Relaxed structures from a DFT study of Ta at the coincidence interface of Ru(0001) with β-Si3N4(0001)

They can include metastable forms and reference structures, such as a clean host or a free molecule. Learned potentials proposed many of the starting structures, and made any amorphous part.

A periodic cell (N96Ru149Si72Ta), relaxed in r2SCAN with the first 67 atoms held:
318
Lattice="13.5215 0 0 -6.7608 11.71 0 0 0 24.551" pbc="T T T"
Ru 2.24 0.791 0.638
Ru 4.955 5.45 0.638
Ru -3.128 5.488 0.618
Ru -0.438 5.472 0.638
Ru 6.314 7.772 0.618
Ru -3.189 10.163 0.618
Ru 4.944 0.763 0.735
Ru -0.457 0.888 0.662
Ru -1.814 3.144 0.735
Ru 6.22 3.066 0.662
Ru 9.002 3.11 0.68
Ru 7.588 5.405 0.707
Ru -1.715 7.775 0.707
Ru 0.995 7.759 0.662
Ru 3.627 7.806 0.735
Ru -0.434 10.147 0.68
Ru -5.877 10.243 0.707
Ru 4.95 10.166 0.68
Ru 7.614 0.785 0.839
Ru 10.392 0.82 0.839
Ru 3.578 3.05 0.823
Ru 0.849 3.183 0.823
Ru 2.329 5.48 0.823
Ru -4.508 7.808 0.788
Ru 2.273 10.108 0.839
N 11.282 1.07 21.818
N 2.063 1.39 21.819
N 6.953 1.432 21.818
N 4.525 4.998 21.819
N 0.169 5.326 21.819
N 8.827 5.316 21.804
N -2.257 8.893 21.804
N 2.044 9.211 21.818
N 6.948 9.215 21.804
Si 9.543 3.704 21.879
Si -1.563 5.524 21.944
Si 5.563 6.399 21.944
Si 5.194 9.401 21.879
Si -1.219 10.318 21.879
Si -4.003 11.5 21.944
N 4.497 0.027 22.009
Si 5.221 1.648 21.953
Si -1.186 2.462 21.953
N -2.228 3.9 22.009
Si 2.723 7.603 21.953
N 4.488 7.787 22.009
N 9.013 0.001 23.216
Si 10.805 0.17 23.215
Si 7.971 1.469 23.215
N 8.974 2.833 23.203
N 2.252 3.904 23.213
Si 8.375 6.158 23.232
N -4.508 7.808 23.184
Si -2.761 8.08 23.232
Si 7.904 9.185 23.232
Si 1.502 10.075 23.215
N -0.181 10.261 23.203
N 4.724 10.329 23.203
Si 1.597 2.174 23.281
Si 4.079 4.202 23.281
Si 1.082 5.337 23.281
N -0.166 2.264 23.372
N 4.882 2.631 23.372
N -2.109 6.414 23.38
N 6.606 6.427 23.38
N 2.041 6.818 23.372
N -4.501 10.583 23.38
Ru 10.338 3.92 2.737
Ru 4.982 8.601 2.737
Ru -1.807 10.9 2.736
Ru 0.911 1.54 2.781
Ru 3.592 1.508 2.807
Ru 6.288 1.568 2.789
Ru 11.734 1.579 2.789
Ru -0.496 3.937 2.807
Ru 2.251 3.904 2.82
Ru 4.964 3.925 2.78
Ru 7.647 3.889 2.762
Ru -1.831 6.235 2.842
Ru 0.876 6.246 2.779
Ru 9.008 6.202 2.756
Ru 3.654 6.266 2.809
Ru 6.309 6.27 2.843
Ru -3.119 8.608 2.757
Ru -0.433 8.587 2.763
Ru 2.256 8.566 2.788
Ru 7.621 8.613 2.757
Ru -4.492 10.916 2.844
Ru 6.298 10.947 2.763
Ru 8.991 1.582 2.864
Ru 0.89 10.903 2.862
Ru 3.63 10.938 2.867
Ru 2.243 0.775 4.911
Ru 4.953 0.771 4.935
Ru 7.639 0.777 4.941
Ru 10.364 0.787 4.932
Ru 13.058 0.779 4.934
Ru 0.88 3.114 4.925
Ru 3.609 3.112 4.928
Ru 6.301 3.119 4.927
Ru 9.006 3.143 4.922
Ru 11.7 3.12 4.937
Ru -0.461 5.467 4.906
Ru 2.246 5.478 4.926
Ru 4.954 5.462 4.911
Ru 7.657 5.455 4.903
Ru 10.348 5.451 4.919
Ru -1.808 7.814 4.9
Ru 0.895 7.803 4.929
Ru 3.603 7.816 4.941
Ru 6.296 7.815 4.922
Ru 9.004 7.806 4.902
Ru -3.152 10.145 4.921
Ru -0.479 10.14 4.925
Ru 2.256 10.135 4.934
Ru 4.962 10.134 4.927
Ru 7.644 10.147 4.906
Ru 2.244 3.903 7.044
Ru 9.008 6.261 7.041
Ru -3.183 8.581 7.04
Ru 7.661 8.575 7.045
Ru 11.728 1.542 7.093
Ru 0.887 1.563 7.099
Ru 3.598 1.58 7.096
Ru 6.305 1.579 7.098
Ru 9.002 1.558 7.08
Ru -0.446 3.887 7.091
Ru 4.942 3.899 7.09
Ru 7.656 3.901 7.064
Ru 10.362 3.884 7.068
Ru -1.811 6.25 7.075
Ru 0.896 6.239 7.086
Ru 3.577 6.24 7.099
Ru 6.307 6.24 7.083
Ru -0.464 8.593 7.06
Ru 2.23 8.575 7.093
Ru 4.927 8.589 7.074
Ru -4.526 10.926 7.083
Ru -1.809 10.941 7.071
Ru 0.882 10.937 7.076
Ru 3.595 10.921 7.117
Ru 6.289 10.926 7.067
Ru 7.714 5.454 9.149
Ru 10.336 5.462 9.143
Ru -1.843 7.861 9.145
Ru -3.172 10.127 9.148
Ru 2.238 0.802 9.164
Ru 4.944 0.848 9.211
Ru 7.659 0.785 9.221
Ru 10.348 0.756 9.207
Ru -1.764 3.08 9.204
Ru 9.006 3.109 9.198
Ru 6.309 3.159 9.243
Ru -0.445 5.449 9.158
Ru 4.927 5.448 9.166
Ru 0.834 7.791 9.231
Ru 3.531 7.774 9.221
Ru 6.305 7.814 9.15
Ru 8.997 7.802 9.227
Ru -0.463 10.147 9.2
Ru 7.606 10.097 9.157
Ru 2.227 10.155 9.223
Ru 13.075 0.735 9.258
Ru 0.889 3.084 9.26
Ru 3.622 3.136 9.266
Ru 2.208 5.474 9.259
Ru 4.918 10.155 9.251
Ru -1.858 6.268 11.106
Ru 6.361 6.255 11.111
Ru -4.527 10.884 11.116
Ru 10.479 3.894 11.212
Ru 4.879 8.451 11.236
Ru -1.901 11.034 11.213
Ru 11.709 1.413 11.269
Ru 8.997 1.547 11.27
Ru 6.406 1.644 11.283
Ru 2.239 3.9 11.258
Ru 7.679 3.992 11.313
Ru 0.803 6.196 11.343
Ru 9.032 6.189 11.308
Ru -3.137 8.626 11.305
Ru -0.568 8.57 11.324
Ru 2.107 8.592 11.264
Ru 7.599 8.584 11.304
Ru 0.833 10.986 11.28
Ru 0.952 1.501 11.369
Ru 3.55 1.662 11.392
Ru -0.371 3.891 11.356
Ru 4.958 3.987 11.354
Ru 3.537 6.155 11.373
Ru 6.388 10.865 11.354
Ta 3.472 10.848 11.546
N 2.113 1.397 13.224
N 4.515 5.032 13.224
N 0.16 5.307 13.215
N 8.694 5.298 13.234
N -2.125 8.766 13.211
N 7.045 9.366 13.231
N 11.306 1.157 13.319
N 6.829 1.383 13.327
Si 5.115 1.547 13.332
Si -1.207 2.566 13.315
Si 9.388 3.73 13.31
Si -1.576 5.572 13.275
Si 5.649 6.372 13.286
Si 2.909 7.633 13.305
N 2.383 9.324 13.273
Si 5.347 9.527 13.349
Si -1.121 10.166 13.293
Si -4.035 11.453 13.284
N 11.159 3.951 13.353
N 4.677 7.882 13.371
N -2.239 11.558 13.36
N 2.26 3.928 14.52
N 9.04 0.036 14.578
Si 7.929 1.415 14.632
Si 1.579 2.309 14.618
Si 3.999 4.12 14.617
Si 1.217 5.34 14.599
Si 8.301 6.212 14.645
N -4.482 7.812 14.582
Si -2.728 7.972 14.627
Si 8.023 9.246 14.65
Si 1.637 10.11 14.627
Si 10.796 0.259 14.67
N -0.173 2.506 14.716
N 4.676 2.495 14.725
N 8.944 2.848 14.714
N -2.033 6.386 14.735
N 6.576 6.378 14.75
N 2.253 6.784 14.683
N -0.123 10.215 14.695
N 4.793 10.377 14.743
N -4.496 10.656 14.751
N 4.538 0.005 16.108
N 11.288 1.071 16.137
N 2.038 1.443 16.098
N 6.984 1.436 16.117
Si 5.233 1.629 16.143
Si -1.188 2.487 16.146
Si 9.514 3.723 16.122
N -2.241 3.903 16.112
N 4.516 4.949 16.095
N 8.8 5.338 16.099
N 0.247 5.36 16.084
Si -1.517 5.517 16.137
Si 5.552 6.385 16.145
Si 2.76 7.637 16.134
N 4.518 7.822 16.117
N -2.222 8.846 16.081
N 7.007 9.243 16.1
N 2.068 9.256 16.107
Si 5.251 9.438 16.14
Si -1.18 10.274 16.108
Si -3.987 11.54 16.146
N 9.027 0.01 17.535
Si 7.979 1.435 17.542
Si 1.552 2.296 17.54
N 2.263 3.913 17.52
Si 4.019 4.099 17.537
Si 1.223 5.341 17.531
Si 8.309 6.198 17.533
N -4.491 7.812 17.523
Si -2.733 7.998 17.522
Si 7.992 9.241 17.536
Si 1.556 10.103 17.539
Si 10.785 0.201 17.553
N -0.206 2.472 17.584
N 4.749 2.49 17.58
N 9.009 2.874 17.556
N -2.001 6.387 17.572
N 6.545 6.364 17.581
N 2.249 6.781 17.567
N -0.206 10.266 17.55
N 4.759 10.3 17.567
N -4.505 10.686 17.579
N 4.513 0.007 19.027
N 11.297 1.043 18.99
N 2.025 1.428 18.984
N 6.988 1.457 18.98
Si 5.227 1.626 19.026
Si -1.199 2.484 19.029
Si 9.521 3.72 18.992
N -2.243 3.911 19.029
N 4.526 4.944 18.982
N 8.785 5.33 18.971
N 0.232 5.356 18.976
Si -1.529 5.526 19.019
Si 5.556 6.382 19.023
Si 2.755 7.62 19.023
N 4.514 7.808 19.03
N -2.229 8.846 18.964
N 2.022 9.23 18.979
N 6.994 9.257 18.97
Si 5.231 9.424 18.997
Si -1.204 10.29 18.986
Si -4.003 11.528 19.025
N 9.017 0.002 20.439
Si 10.78 0.183 20.411
Si 7.979 1.439 20.41
Si 1.543 2.29 20.42
N 9.022 2.869 20.419
N 2.256 3.907 20.441
Si 4.014 4.097 20.417
Si 1.211 5.335 20.417
Si 8.301 6.198 20.399
N -4.503 7.81 20.418
Si -2.747 7.995 20.394
Si 7.981 9.236 20.401
Si 1.531 10.095 20.408
N -0.227 10.283 20.419
N 4.736 10.276 20.422
N -0.212 2.467 20.473
N 4.739 2.489 20.469
N -2.024 6.385 20.464
N 6.544 6.376 20.468
N 2.242 6.766 20.466
N -4.508 10.669 20.466

A periodic cell (N96Ru149Si72Ta), relaxed in r2SCAN with the first 67 atoms held:
318
Lattice="13.5215 0 0 -6.7608 11.71 0 0 0 24.551" pbc="T T T"
Ru 2.24 0.791 0.638
Ru 4.955 5.45 0.638
Ru -3.128 5.488 0.618
Ru -0.438 5.472 0.638
Ru 6.314 7.772 0.618
Ru -3.189 10.163 0.618
Ru 4.944 0.763 0.735
Ru -0.457 0.888 0.662
Ru -1.814 3.144 0.735
Ru 6.22 3.066 0.662
Ru 9.002 3.11 0.68
Ru 7.588 5.405 0.707
Ru -1.715 7.775 0.707
Ru 0.995 7.759 0.662
Ru 3.627 7.806 0.735
Ru -0.434 10.147 0.68
Ru -5.877 10.243 0.707
Ru 4.95 10.166 0.68
Ru 7.614 0.785 0.839
Ru 10.392 0.82 0.839
Ru 3.578 3.05 0.823
Ru 0.849 3.183 0.823
Ru 2.329 5.48 0.823
Ru -4.508 7.808 0.788
Ru 2.273 10.108 0.839
N 11.282 1.07 21.818
N 2.063 1.39 21.819
N 6.953 1.432 21.818
N 4.525 4.998 21.819
N 0.169 5.326 21.819
N 8.827 5.316 21.804
N -2.257 8.893 21.804
N 2.044 9.211 21.818
N 6.948 9.215 21.804
Si 9.543 3.704 21.879
Si -1.563 5.524 21.944
Si 5.563 6.399 21.944
Si 5.194 9.401 21.879
Si -1.219 10.318 21.879
Si -4.003 11.5 21.944
N 4.497 0.027 22.009
Si 5.221 1.648 21.953
Si -1.186 2.462 21.953
N -2.228 3.9 22.009
Si 2.723 7.603 21.953
N 4.488 7.787 22.009
N 9.013 0.001 23.216
Si 10.805 0.17 23.215
Si 7.971 1.469 23.215
N 8.974 2.833 23.203
N 2.252 3.904 23.213
Si 8.375 6.158 23.232
N -4.508 7.808 23.184
Si -2.761 8.08 23.232
Si 7.904 9.185 23.232
Si 1.502 10.075 23.215
N -0.181 10.261 23.203
N 4.724 10.329 23.203
Si 1.597 2.174 23.281
Si 4.079 4.202 23.281
Si 1.082 5.337 23.281
N -0.166 2.264 23.372
N 4.882 2.631 23.372
N -2.109 6.414 23.38
N 6.606 6.427 23.38
N 2.041 6.818 23.372
N -4.501 10.583 23.38
Ru 10.341 3.925 2.738
Ru 4.983 8.605 2.735
Ru -1.805 10.902 2.737
Ru 0.912 1.544 2.778
Ru 3.594 1.51 2.804
Ru 6.289 1.57 2.787
Ru 11.734 1.582 2.786
Ru -0.496 3.942 2.808
Ru 2.252 3.908 2.819
Ru 4.965 3.928 2.78
Ru 7.649 3.893 2.77
Ru -1.829 6.238 2.846
Ru 0.875 6.248 2.778
Ru 9.012 6.205 2.758
Ru 3.655 6.266 2.808
Ru 6.309 6.275 2.84
Ru -3.118 8.61 2.757
Ru -0.433 8.59 2.764
Ru 2.256 8.569 2.786
Ru 7.625 8.615 2.756
Ru -4.49 10.919 2.842
Ru 6.3 10.95 2.761
Ru 8.992 1.585 2.861
Ru 0.892 10.904 2.863
Ru 3.631 10.942 2.861
Ru 2.245 0.782 4.906
Ru 4.955 0.774 4.933
Ru 7.641 0.786 4.934
Ru 10.368 0.797 4.927
Ru 13.061 0.789 4.923
Ru 0.882 3.121 4.922
Ru 3.608 3.118 4.923
Ru 6.304 3.126 4.922
Ru 9.008 3.148 4.923
Ru 11.704 3.127 4.934
Ru -0.458 5.474 4.911
Ru 2.246 5.484 4.924
Ru 4.956 5.467 4.913
Ru 7.659 5.46 4.906
Ru 10.349 5.459 4.926
Ru -1.805 7.82 4.905
Ru 0.897 7.811 4.927
Ru 3.604 7.821 4.931
Ru 6.299 7.827 4.915
Ru 9.009 7.812 4.905
Ru -3.148 10.149 4.919
Ru -0.475 10.144 4.924
Ru 2.257 10.142 4.932
Ru 4.968 10.141 4.919
Ru 7.647 10.153 4.904
Ru 2.245 3.913 7.042
Ru 9.021 6.264 7.041
Ru -3.176 8.592 7.048
Ru 7.67 8.582 7.04
Ru 0.894 1.574 7.089
Ru 3.603 1.588 7.09
Ru 6.31 1.577 7.082
Ru 9.01 1.567 7.081
Ru 11.728 1.559 7.087
Ru -0.442 3.899 7.094
Ru 4.937 3.915 7.073
Ru 7.665 3.908 7.087
Ru 10.369 3.907 7.063
Ru 3.581 6.247 7.095
Ru -1.811 6.26 7.089
Ru 0.901 6.255 7.091
Ru 6.298 6.255 7.064
Ru -0.458 8.603 7.069
Ru 2.228 8.588 7.088
Ru 4.929 8.601 7.066
Ru -4.519 10.936 7.078
Ru -1.802 10.947 7.071
Ru 0.89 10.945 7.088
Ru 3.596 10.936 7.086
Ru 6.297 10.936 7.061
Ru 6.309 7.844 9.126
Ru -3.162 10.143 9.148
Ru 7.616 10.108 9.148
Ru -0.438 0.761 9.247
Ru 2.243 0.814 9.161
Ru 7.66 0.81 9.221
Ru 10.364 0.782 9.207
Ru 4.948 0.853 9.203
Ru -1.756 3.098 9.209
Ru 9.012 3.125 9.22
Ru 6.303 3.167 9.193
Ru 4.927 5.448 9.164
Ru -0.435 5.465 9.162
Ru 7.703 5.458 9.158
Ru 10.334 5.474 9.169
Ru 0.854 7.816 9.246
Ru 3.534 7.79 9.207
Ru 9.005 7.816 9.237
Ru -1.833 7.876 9.157
Ru -0.45 10.165 9.211
Ru 2.231 10.154 9.214
Ru 4.94 10.166 9.202
Ru 0.896 3.097 9.258
Ru 3.623 3.144 9.258
Ru 2.217 5.492 9.261
Ru -1.838 6.289 11.116
Ru 6.309 6.311 11.091
Ru -4.527 10.89 11.11
Ru 10.506 3.926 11.24
Ru 4.884 8.505 11.224
Ru -1.878 11.039 11.219
Ru 11.707 1.432 11.281
Ru 9.032 1.519 11.273
Ru 6.415 1.658 11.27
Ru 2.244 3.914 11.256
Ru 9.035 6.219 11.304
Ru -0.551 8.574 11.332
Ru 7.583 8.604 11.304
Ru -3.116 8.662 11.312
Ru 2.124 8.665 11.287
Ru 3.54 10.941 11.258
Ru 6.378 10.877 11.314
Ru 0.928 10.992 11.265
Ru 0.965 1.514 11.365
Ru 3.563 1.663 11.381
Ru -0.339 3.909 11.369
Ru 4.94 4.004 11.377
Ru 0.821 6.23 11.353
Ru 3.538 6.188 11.371
Ta 7.668 4.059 11.463
N 2.116 1.383 13.226
N 4.501 5.03 13.231
N 0.187 5.306 13.221
N -2.144 8.771 13.227
N 7.023 9.344 13.23
N 11.337 1.21 13.33
N 6.845 1.43 13.327
Si 5.127 1.562 13.326
Si -1.15 2.579 13.322
N 8.627 5.148 13.255
Si -1.541 5.596 13.282
Si 5.637 6.371 13.279
Si 2.876 7.551 13.333
N 2.161 9.109 13.322
Si 5.319 9.523 13.315
Si -1.139 10.165 13.308
Si -4.03 11.442 13.283
Si 9.504 3.662 13.397
N 11.222 3.969 13.375
N 4.643 7.875 13.36
N -2.232 11.571 13.359
N 2.267 3.897 14.533
N 2.269 11.698 14.549
Si 10.783 0.25 14.628
Si 7.938 1.377 14.639
Si 1.594 2.286 14.628
Si 3.999 4.111 14.627
Si 1.223 5.299 14.624
Si 8.288 6.155 14.638
N 9.027 7.764 14.562
Si -2.741 7.958 14.635
Si 8.015 9.216 14.638
Si 1.611 10.057 14.628
N -0.147 2.505 14.734
N 4.679 2.489 14.729
N -2.024 6.382 14.745
N 6.567 6.362 14.742
N 2.286 6.697 14.729
N -0.144 10.225 14.708
N 4.762 10.358 14.707
N -4.492 10.626 14.744
N 9.002 2.779 14.765
N 11.287 1.047 16.117
N 2.041 1.419 16.104
N 6.984 1.419 16.119
Si 5.231 1.616 16.145
Si -1.187 2.463 16.145
N -2.237 3.887 16.127
N 4.521 4.935 16.102
N 0.243 5.336 16.098
N 8.793 5.306 16.103
Si -1.517 5.502 16.148
Si 5.55 6.374 16.143
Si 2.759 7.609 16.146
N 4.515 7.809 16.113
N -2.237 8.836 16.087
N 2.052 9.223 16.116
N 7.001 9.232 16.089
Si 5.241 9.429 16.117
Si -1.192 10.266 16.116
Si -3.99 11.517 16.144
N -2.231 11.704 16.112
Si 9.523 3.695 16.157
Si 10.783 0.188 17.539
Si 7.976 1.417 17.547
Si 1.551 2.28 17.541
N 2.263 3.897 17.525
Si 4.02 4.087 17.541
Si 1.222 5.325 17.541
Si 8.306 6.183 17.532
N -4.497 7.798 17.516
Si -2.74 7.987 17.527
Si 7.984 9.228 17.53
Si 1.551 10.085 17.539
N 2.264 11.704 17.53
N -0.207 2.452 17.586
N 4.75 2.478 17.582
N 9.007 2.855 17.581
N -2.005 6.376 17.578
N 6.543 6.355 17.579
N 2.25 6.763 17.584
N -0.212 10.255 17.554
N 4.756 10.287 17.552
N -4.509 10.669 17.58
N 11.294 1.032 18.982
N 2.024 1.418 18.987
N 6.985 1.444 18.985
Si 5.225 1.616 19.028
Si -1.201 2.472 19.027
Si 9.52 3.712 19.005
N -2.244 3.902 19.035
N 4.527 4.936 18.984
N 0.229 5.346 18.983
N 8.783 5.322 18.974
Si -1.531 5.517 19.024
Si 5.554 6.375 19.022
Si 2.754 7.612 19.029
N 4.512 7.8 19.029
N -2.234 8.838 18.965
N 2.019 9.221 18.983
N 6.99 9.249 18.967
Si 5.227 9.417 18.989
Si -1.207 10.281 18.988
Si -4.006 11.518 19.024
N -2.251 11.708 19.029
Si 10.78 0.179 20.408
Si 7.978 1.433 20.412
Si 1.542 2.285 20.419
N 9.02 2.863 20.427
N 2.256 3.902 20.442
Si 4.014 4.093 20.419
Si 1.212 5.33 20.42
Si 8.299 6.195 20.399
N -4.505 7.807 20.417
Si -2.75 7.992 20.396
Si 7.978 9.233 20.399
Si 1.53 10.092 20.408
N -0.229 10.279 20.42
N 4.736 10.272 20.418
N 2.256 11.708 20.439
N -0.213 2.461 20.472
N 4.738 2.484 20.47
N -2.026 6.381 20.465
N 6.543 6.373 20.468
N 2.242 6.761 20.472
N -4.51 10.664 20.468

A periodic cell (N96Ru149Si72Ta), relaxed in r2SCAN with the first 67 atoms held:
318
Lattice="13.5215 0 0 -6.7608 11.71 0 0 0 24.551" pbc="T T T"
Ru 2.24 0.791 0.638
Ru 4.955 5.45 0.638
Ru -3.128 5.488 0.618
Ru -0.438 5.472 0.638
Ru 6.314 7.772 0.618
Ru -3.189 10.163 0.618
Ru 4.944 0.763 0.735
Ru -0.457 0.888 0.662
Ru -1.814 3.144 0.735
Ru 6.22 3.066 0.662
Ru 9.002 3.11 0.68
Ru 7.588 5.405 0.707
Ru -1.715 7.775 0.707
Ru 0.995 7.759 0.662
Ru 3.627 7.806 0.735
Ru -0.434 10.147 0.68
Ru -5.877 10.243 0.707
Ru 4.95 10.166 0.68
Ru 7.614 0.785 0.839
Ru 10.392 0.82 0.839
Ru 3.578 3.05 0.823
Ru 0.849 3.183 0.823
Ru 2.329 5.48 0.823
Ru -4.508 7.808 0.788
Ru 2.273 10.108 0.839
N 11.282 1.07 21.818
N 2.063 1.39 21.819
N 6.953 1.432 21.818
N 4.525 4.998 21.819
N 0.169 5.326 21.819
N 8.827 5.316 21.804
N -2.257 8.893 21.804
N 2.044 9.211 21.818
N 6.948 9.215 21.804
Si 9.543 3.704 21.879
Si -1.563 5.524 21.944
Si 5.563 6.399 21.944
Si 5.194 9.401 21.879
Si -1.219 10.318 21.879
Si -4.003 11.5 21.944
N 4.497 0.027 22.009
Si 5.221 1.648 21.953
Si -1.186 2.462 21.953
N -2.228 3.9 22.009
Si 2.723 7.603 21.953
N 4.488 7.787 22.009
N 9.013 0.001 23.216
Si 10.805 0.17 23.215
Si 7.971 1.469 23.215
N 8.974 2.833 23.203
N 2.252 3.904 23.213
Si 8.375 6.158 23.232
N -4.508 7.808 23.184
Si -2.761 8.08 23.232
Si 7.904 9.185 23.232
Si 1.502 10.075 23.215
N -0.181 10.261 23.203
N 4.724 10.329 23.203
Si 1.597 2.174 23.281
Si 4.079 4.202 23.281
Si 1.082 5.337 23.281
N -0.166 2.264 23.372
N 4.882 2.631 23.372
N -2.109 6.414 23.38
N 6.606 6.427 23.38
N 2.041 6.818 23.372
N -4.501 10.583 23.38
Ru 10.338 3.917 2.737
Ru 4.984 8.6 2.734
Ru -1.806 10.897 2.735
Ru 0.915 1.539 2.777
Ru 3.593 1.505 2.806
Ru 6.288 1.566 2.788
Ru 11.732 1.573 2.797
Ru -0.493 3.936 2.805
Ru 2.251 3.901 2.821
Ru 4.966 3.921 2.78
Ru 7.65 3.887 2.761
Ru -1.827 6.231 2.841
Ru 0.877 6.24 2.779
Ru 9.01 6.198 2.756
Ru 3.656 6.261 2.808
Ru 6.311 6.266 2.842
Ru -3.116 8.604 2.755
Ru -0.433 8.584 2.761
Ru 2.257 8.562 2.785
Ru 7.622 8.608 2.756
Ru -4.489 10.912 2.84
Ru 6.299 10.942 2.765
Ru 8.992 1.579 2.861
Ru 0.892 10.899 2.86
Ru 3.634 10.934 2.86
Ru 2.248 0.767 4.908
Ru 4.956 0.764 4.931
Ru 7.639 0.77 4.93
Ru 10.364 0.785 4.933
Ru 13.062 0.774 4.924
Ru 0.882 3.106 4.932
Ru 3.613 3.107 4.927
Ru 6.305 3.112 4.924
Ru 9.012 3.133 4.924
Ru 11.704 3.112 4.932
Ru 7.662 5.448 4.906
Ru 10.352 5.447 4.917
Ru -0.457 5.463 4.907
Ru 2.25 5.47 4.927
Ru 4.959 5.455 4.91
Ru -1.805 7.805 4.899
Ru 0.898 7.796 4.923
Ru 3.604 7.807 4.934
Ru 6.299 7.81 4.923
Ru 9.01 7.799 4.899
Ru -3.15 10.138 4.917
Ru -0.475 10.133 4.92
Ru 2.255 10.123 4.925
Ru 4.97 10.126 4.93
Ru 7.648 10.138 4.901
Ru 2.247 3.892 7.049
Ru 9.015 6.249 7.04
Ru -3.175 8.571 7.039
Ru 7.67 8.56 7.042
Ru 11.728 1.533 7.108
Ru 0.901 1.562 7.077
Ru 3.604 1.571 7.093
Ru 6.306 1.571 7.087
Ru 9.008 1.557 7.074
Ru -0.435 3.876 7.081
Ru 4.949 3.889 7.091
Ru 7.668 3.887 7.068
Ru 10.364 3.874 7.067
Ru -1.808 6.239 7.078
Ru 0.902 6.229 7.086
Ru 3.583 6.226 7.095
Ru 6.311 6.227 7.08
Ru -0.461 8.583 7.058
Ru 2.228 8.561 7.086
Ru 4.939 8.577 7.073
Ru -4.519 10.916 7.08
Ru -1.802 10.931 7.066
Ru 0.891 10.918 7.078
Ru 3.604 10.893 7.067
Ru 6.295 10.903 7.061
Ru 7.721 5.442 9.149
Ru 10.342 5.45 9.142
Ru -1.838 7.849 9.146
Ru -3.164 10.117 9.146
Ru 7.62 10.077 9.145
Ru 10.355 0.73 9.199
Ru 13.081 0.727 9.22
Ru 2.243 0.786 9.161
Ru 4.953 0.836 9.205
Ru 7.65 0.771 9.198
Ru -1.752 3.069 9.199
Ru 6.318 3.144 9.245
Ru 9.023 3.092 9.215
Ru -0.431 5.432 9.158
Ru 4.931 5.437 9.164
Ru 0.842 7.779 9.233
Ru 3.53 7.756 9.209
Ru 6.319 7.796 9.15
Ru 9.011 7.79 9.223
Ru -0.453 10.139 9.201
Ru 2.225 10.117 9.192
Ru 4.941 10.14 9.228
Ru 0.879 3.069 9.278
Ru 3.627 3.127 9.263
Ru 2.215 5.465 9.268
Ru 6.354 6.243 11.107
Ru -1.848 6.263 11.098
Ru -4.524 10.862 11.114
Ru 8.989 1.527 11.244
Ru 10.485 3.891 11.237
Ru 4.898 8.449 11.21
Ru 0.92 10.948 11.248
Ru -1.882 11.022 11.211
Ru 6.407 1.623 11.279
Ru 2.242 3.88 11.261
Ru 7.701 3.971 11.312
Ru 9.022 6.19 11.305
Ru 7.61 8.547 11.311
Ru -3.124 8.623 11.308
Ru -0.567 8.553 11.318
Ru 2.098 8.598 11.276
Ru 3.521 10.818 11.294
Ta 11.685 1.331 11.4
Ru 0.995 1.492 11.357
Ru 3.595 1.647 11.37
Ru -0.359 3.856 11.416
Ru 4.968 3.977 11.357
Ru 3.547 6.14 11.388
Ru 0.82 6.211 11.356
Ru 6.383 10.802 11.353
N 2.101 1.415 13.238
N 4.519 5.06 13.222
N 0.151 5.313 13.23
N 8.667 5.322 13.233
N -2.139 8.793 13.224
N 7.005 9.399 13.211
N 6.828 1.408 13.322
Si 5.12 1.574 13.333
Si 9.387 3.769 13.32
Si -1.58 5.647 13.284
Si 5.638 6.419 13.282
Si 2.885 7.596 13.32
N 2.208 9.189 13.297
Si 5.288 9.589 13.299
Si -1.138 10.19 13.304
Si -4.048 11.477 13.278
N 11.401 1.297 13.392
Si -1.155 2.752 13.437
N 11.14 4.046 13.407
N 4.648 7.923 13.356
N -2.249 11.588 13.351
N 9.047 0.051 14.548
N 2.271 3.94 14.524
Si 7.931 1.426 14.624
Si 1.6 2.327 14.643
Si 4.006 4.147 14.618
Si 1.214 5.336 14.619
Si 8.286 6.239 14.643
N -4.503 7.841 14.576
Si -2.749 8.009 14.642
Si 7.996 9.277 14.631
Si 1.625 10.111 14.618
Si 10.797 0.312 14.667
N 4.678 2.519 14.725
N 8.951 2.861 14.711
N 6.563 6.417 14.747
N 2.27 6.748 14.711
N -0.137 10.255 14.701
N 4.764 10.416 14.716
N -4.507 10.676 14.744
N -0.134 2.589 14.806
N -2.03 6.436 14.755
N 4.532 0.025 16.107
N 6.984 1.449 16.112
N 2.044 1.454 16.113
Si 5.233 1.647 16.141
Si 9.508 3.74 16.124
N -2.245 3.925 16.13
N 4.521 4.967 16.099
N 0.24 5.377 16.098
N 8.79 5.356 16.093
Si -1.521 5.544 16.147
Si 5.544 6.412 16.145
Si 2.752 7.647 16.138
N 4.507 7.847 16.109
N -2.239 8.877 16.094
N 2.056 9.266 16.107
N 6.991 9.273 16.087
Si 5.234 9.467 16.117
Si -1.186 10.299 16.114
Si -3.99 11.55 16.145
N 11.289 1.093 16.155
Si -1.189 2.511 16.195
N 9.024 0.022 17.533
Si 7.976 1.446 17.538
N 2.263 3.926 17.523
Si 4.02 4.113 17.537
Si 1.22 5.354 17.538
Si 8.303 6.212 17.532
N -4.5 7.827 17.518
Si -2.743 8.017 17.529
Si 7.98 9.256 17.525
Si 1.552 10.113 17.538
Si 10.78 0.213 17.559
Si 1.554 2.308 17.554
N -0.203 2.483 17.619
N 4.75 2.504 17.581
N 9.004 2.888 17.554
N -2.007 6.405 17.582
N 6.539 6.383 17.58
N 2.247 6.792 17.574
N -0.21 10.28 17.554
N 4.752 10.313 17.56
N -4.51 10.696 17.577
N 4.511 0.015 19.027
N 11.292 1.05 19
N 2.029 1.435 18.991
N 6.986 1.464 18.979
Si 5.225 1.633 19.024
Si -1.203 2.49 19.049
Si 9.517 3.729 18.993
N -2.247 3.918 19.037
N 4.526 4.952 18.985
N 8.78 5.339 18.968
N 0.228 5.365 18.981
Si -1.532 5.535 19.023
Si 5.553 6.391 19.024
Si 2.753 7.629 19.025
N 4.511 7.816 19.029
N -2.235 8.857 18.97
N 2.019 9.238 18.979
N 6.989 9.267 18.965
Si 5.226 9.432 18.99
Si -1.207 10.298 18.989
Si -4.005 11.534 19.025
N 9.014 0.006 20.441
Si 10.777 0.184 20.414
Si 7.977 1.443 20.408
Si 1.544 2.294 20.425
N 9.019 2.873 20.418
N 2.255 3.912 20.442
Si 4.014 4.101 20.417
Si 1.211 5.339 20.418
Si 8.299 6.202 20.4
N -4.506 7.814 20.417
Si -2.751 8 20.396
Si 7.977 9.241 20.397
Si 1.53 10.099 20.41
N -0.229 10.287 20.421
N 4.734 10.278 20.422
N -0.21 2.471 20.483
N 4.739 2.492 20.47
N -2.027 6.389 20.468
N 6.543 6.38 20.469
N 2.242 6.771 20.466
N -4.51 10.671 20.465
